Relaxed surfaces of Y2MnCo2 (Immm)

Miller indices refer to the conventional cell with roughly a = 4.0 Å, b = 5.4 Å, c = 8.5 Å. A slab's termination, or an adsorbate's site, needn't be the most stable one. Unless it was free, the lattice is the bulk crystal's, which may come from another functional.

A (013) slab (16 Co, 8 Mn and 16 Y atoms), relaxed in RPBE with the first 20 atoms held:
40
Lattice="4.0294 0 0 0 18.5436 0 0 0 24.3476" pbc="T T F"
Co 2.015 3.918 10.191
Co 0 13.19 10.191
Y 0 8.519 10.612
Y 2.015 17.791 10.612
Mn 0 5.276 10.903
Mn 2.015 14.548 10.903
Y 0 2.033 11.194
Y 2.015 11.305 11.194
Co 2.015 6.634 11.615
Co 0 15.906 11.615
Co 2.015 8.767 12.733
Co 0 18.039 12.733
Y 2.015 4.097 13.153
Y 0 13.369 13.153
Mn 2.015 0.854 13.444
Mn 0 10.125 13.444
Y 0 6.882 13.736
Y 2.015 16.154 13.736
Co 0 2.211 14.156
Co 2.015 11.483 14.156
Co 0 8.578 7.934
Co 2.015 17.85 7.934
Y 0 3.447 8.122
Y 2.015 12.719 8.122
Mn 0 0.428 8.497
Mn 2.015 9.7 8.497
Y 2.015 6.515 8.697
Y 0 15.787 8.697
Co 2.015 1.766 9.071
Co 0 11.037 9.071
Co 0 4.364 15.277
Co 2.015 13.636 15.277
Y 2.015 8.886 15.651
Y 0 18.158 15.651
Mn 2.015 5.702 15.851
Mn 0 14.974 15.851
Y 2.015 2.683 16.226
Y 0 11.954 16.226
Co 0 6.823 16.414
Co 2.015 16.095 16.414

A (013) slab (16 Co, 8 Mn and 16 Y atoms), relaxed in RPBE with the first 20 atoms held:
40
Lattice="4.0294 0 0 0 18.5436 0 0 0 24.3476" pbc="T T F"
Co 0 8.578 6.684
Co 2.015 17.85 6.684
Y 0 3.447 6.872
Y 2.015 12.719 6.872
Mn 0 0.428 7.247
Mn 2.015 9.7 7.247
Y 2.015 6.515 7.447
Y 0 15.787 7.447
Co 2.015 1.766 7.821
Co 0 11.037 7.821
Co 2.015 3.918 8.941
Co 0 13.19 8.941
Y 0 8.519 9.362
Y 2.015 17.791 9.362
Mn 0 5.276 9.653
Mn 2.015 14.548 9.653
Y 0 2.033 9.944
Y 2.015 11.305 9.944
Co 2.015 6.634 10.365
Co 0 15.906 10.365
Co 2.015 8.793 11.571
Co 0 18.065 11.571
Y 2.015 4.073 11.881
Y 0 13.345 11.881
Mn 2.015 0.838 12.327
Mn 0 10.11 12.327
Y 0 6.908 12.447
Y 2.015 16.179 12.447
Co 0 2.148 13.058
Co 2.015 11.419 13.058
Co 0 4.35 14.007
Co 2.015 13.621 14.007
Mn 2.015 5.68 14.523
Y 2.015 8.835 14.479
Mn 0 14.951 14.523
Y 0 18.107 14.479
Y 2.015 2.674 15.023
Y 0 11.946 15.023
Co 0 6.713 15.167
Co 2.015 15.985 15.167

A (013) slab with S added as an adsorbate (32 Co, 16 Mn, 1 S and 32 Y atoms, net moment 0.4 μB), relaxed in RPBE with the first 40 atoms held:
81
Lattice="8.0588 0 0 0 18.5436 0 0 0 24.3476" pbc="T T F"
Co 0 8.578 6.684
Co 4.029 8.578 6.684
Co 2.015 17.85 6.684
Co 6.044 17.85 6.684
Y 0 3.447 6.872
Y 4.029 3.447 6.872
Y 2.015 12.719 6.872
Y 6.044 12.719 6.872
Mn 0 0.428 7.247
Mn 4.029 0.428 7.247
Mn 2.015 9.7 7.247
Mn 6.044 9.7 7.247
Y 2.015 6.515 7.447
Y 6.044 6.515 7.447
Y 0 15.787 7.447
Y 4.029 15.787 7.447
Co 2.015 1.766 7.821
Co 6.044 1.766 7.821
Co 0 11.037 7.821
Co 4.029 11.037 7.821
Co 2.015 3.918 8.941
Co 6.044 3.918 8.941
Co 0 13.19 8.941
Co 4.029 13.19 8.941
Y 0 8.519 9.362
Y 4.029 8.519 9.362
Y 2.015 17.791 9.362
Y 6.044 17.791 9.362
Mn 0 5.276 9.653
Mn 4.029 5.276 9.653
Mn 2.015 14.548 9.653
Mn 6.044 14.548 9.653
Y 0 2.033 9.944
Y 4.029 2.033 9.944
Y 2.015 11.305 9.944
Y 6.044 11.305 9.944
Co 2.015 6.634 10.365
Co 6.044 6.634 10.365
Co 0 15.906 10.365
Co 4.029 15.906 10.365
Co 0.004 18.061 11.545
Co 4.025 18.061 11.545
Co 2.015 8.795 11.576
Co 6.044 8.785 11.574
Y 2.015 4.079 11.873
Y 6.044 4.054 11.91
Y 4.037 13.355 11.887
Y 8.051 13.355 11.887
Mn 2.015 0.868 12.304
Mn 6.044 0.858 12.259
Mn 4.031 10.109 12.329
Mn 8.057 10.109 12.329
Y 2.015 16.171 12.446
Y 4.038 6.898 12.453
Y 8.05 6.898 12.453
Y 6.044 16.196 12.457
Co 4.032 2.154 13.047
Co 8.056 2.154 13.047
Co 2.015 11.425 13.064
Co 6.044 11.421 13.065
Co 4.039 4.329 14.026
Co 8.049 4.329 14.026
Co 2.015 13.631 14.021
Co 6.044 13.647 13.997
Mn 2.015 5.68 14.478
Y 2.015 8.839 14.471
Y 6.044 8.826 14.485
Mn 4.097 14.98 14.543
Mn 7.991 14.98 14.543
Y 0.037 18.134 14.493
Y 3.993 18.134 14.493
Mn 6.044 5.627 14.609
Y 2.015 2.722 15.014
Y 4.033 11.957 15.019
Y 8.055 11.957 15.019
Y 6.044 2.497 15.076
Co 0.017 6.698 15.173
Co 4.012 6.698 15.173
Co 2.015 15.897 15.168
Co 6.044 16.282 15.241
S 6.044 18.436 16.247

A (013) slab with S added as an adsorbate (32 Co, 16 Mn, 1 S and 32 Y atoms, net moment 0.5 μB), relaxed in RPBE with the first 40 atoms held:
81
Lattice="8.0588 0 0 0 18.5436 0 0 0 24.3476" pbc="T T F"
Co 0 8.578 6.684
Co 4.029 8.578 6.684
Co 2.015 17.85 6.684
Co 6.044 17.85 6.684
Y 0 3.447 6.872
Y 4.029 3.447 6.872
Y 2.015 12.719 6.872
Y 6.044 12.719 6.872
Mn 0 0.428 7.247
Mn 4.029 0.428 7.247
Mn 2.015 9.7 7.247
Mn 6.044 9.7 7.247
Y 2.015 6.515 7.447
Y 6.044 6.515 7.447
Y 0 15.787 7.447
Y 4.029 15.787 7.447
Co 2.015 1.766 7.821
Co 6.044 1.766 7.821
Co 0 11.037 7.821
Co 4.029 11.037 7.821
Co 2.015 3.918 8.941
Co 6.044 3.918 8.941
Co 0 13.19 8.941
Co 4.029 13.19 8.941
Y 0 8.519 9.362
Y 4.029 8.519 9.362
Y 2.015 17.791 9.362
Y 6.044 17.791 9.362
Mn 0 5.276 9.653
Mn 4.029 5.276 9.653
Mn 2.015 14.548 9.653
Mn 6.044 14.548 9.653
Y 0 2.033 9.944
Y 4.029 2.033 9.944
Y 2.015 11.305 9.944
Y 6.044 11.305 9.944
Co 2.015 6.634 10.365
Co 6.044 6.634 10.365
Co 0 15.906 10.365
Co 4.029 15.906 10.365
Co 2.015 8.824 11.562
Co 6.044 8.775 11.59
Co 4.032 18.066 11.573
Co 8.056 18.066 11.573
Y 2.015 4.074 11.876
Y 6.044 4.08 11.868
Y 4.06 13.32 11.895
Y 8.028 13.32 11.895
Mn 2.015 0.836 12.324
Mn 6.044 0.837 12.327
Mn 0.004 10.117 12.375
Mn 4.026 10.117 12.375
Y 2.015 16.17 12.428
Y 6.044 16.17 12.444
Y 0.025 6.929 12.459
Y 4.005 6.929 12.459
Co 2.015 11.452 12.892
Co -0.001 2.14 13.054
Co 4.03 2.14 13.054
Co 6.044 11.423 13.128
Co 2.015 13.651 13.918
Co 0.002 4.339 14
Co 4.028 4.339 14
Co 6.044 13.616 14.057
Mn 2.015 5.664 14.523
Mn 6.044 5.67 14.467
Y 6.044 8.843 14.454
Mn 4.036 14.945 14.506
Mn 8.052 14.945 14.506
Y 0.003 18.104 14.467
Y 4.026 18.104 14.467
Y 2.015 8.859 14.647
Y 2.015 2.664 15.018
Y 6.044 2.68 15.017
Y 0.149 11.952 15.145
Y 3.88 11.952 15.145
Co 4.04 6.638 15.18
Co 8.048 6.638 15.18
Co 2.015 15.957 15.151
Co 6.044 15.965 15.19
S 2.015 10.656 16.635

A (013) slab (32 Co, 16 Mn and 32 Y atoms), relaxed in RPBE with the first 40 atoms held:
80
Lattice="8.0588 0 0 0 18.5436 0 0 0 24.3476" pbc="T T F"
Co 0 8.578 6.684
Co 4.029 8.578 6.684
Co 2.015 17.85 6.684
Co 6.044 17.85 6.684
Y 0 3.447 6.872
Y 4.029 3.447 6.872
Y 2.015 12.719 6.872
Y 6.044 12.719 6.872
Mn 0 0.428 7.247
Mn 4.029 0.428 7.247
Mn 2.015 9.7 7.247
Mn 6.044 9.7 7.247
Y 2.015 6.515 7.447
Y 6.044 6.515 7.447
Y 0 15.787 7.447
Y 4.029 15.787 7.447
Co 2.015 1.766 7.821
Co 6.044 1.766 7.821
Co 0 11.037 7.821
Co 4.029 11.037 7.821
Co 2.015 3.918 8.941
Co 6.044 3.918 8.941
Co 0 13.19 8.941
Co 4.029 13.19 8.941
Y 0 8.519 9.362
Y 4.029 8.519 9.362
Y 2.015 17.791 9.362
Y 6.044 17.791 9.362
Mn 0 5.276 9.653
Mn 4.029 5.276 9.653
Mn 2.015 14.548 9.653
Mn 6.044 14.548 9.653
Y 0 2.033 9.944
Y 4.029 2.033 9.944
Y 2.015 11.305 9.944
Y 6.044 11.305 9.944
Co 2.015 6.634 10.365
Co 6.044 6.634 10.365
Co 0 15.906 10.365
Co 4.029 15.906 10.365
Co 2.015 8.795 11.57
Co 6.044 8.795 11.569
Co 0.001 18.067 11.57
Co 4.028 18.067 11.57
Y 2.015 4.073 11.88
Y 6.044 4.073 11.881
Y 0.001 13.345 11.88
Y 4.028 13.345 11.88
Mn 2.015 0.84 12.329
Mn 6.044 0.839 12.327
Mn -0.001 10.111 12.328
Mn 4.03 10.111 12.328
Y 0 6.907 12.446
Y 4.029 6.907 12.446
Y 2.015 16.18 12.447
Y 6.044 16.179 12.447
Co 4.03 2.15 13.059
Co 8.058 2.15 13.059
Co 2.015 11.42 13.059
Co 6.044 11.421 13.06
Co 4.032 4.351 14.011
Co 8.057 4.351 14.011
Co 2.015 13.622 14.009
Co 6.044 13.623 14.009
Mn 2.015 5.681 14.513
Mn 6.044 5.684 14.522
Y 2.015 8.836 14.476
Y 6.044 8.838 14.475
Mn 0.001 14.955 14.519
Mn 4.028 14.955 14.519
Y 4.031 18.11 14.477
Y 8.057 18.11 14.477
Y 2.015 2.679 15.023
Y 6.044 2.677 15.023
Y 0 11.948 15.021
Y 4.029 11.948 15.021
Co 0.004 6.712 15.172
Co 4.025 6.712 15.172
Co 2.015 15.987 15.172
Co 6.044 15.985 15.169
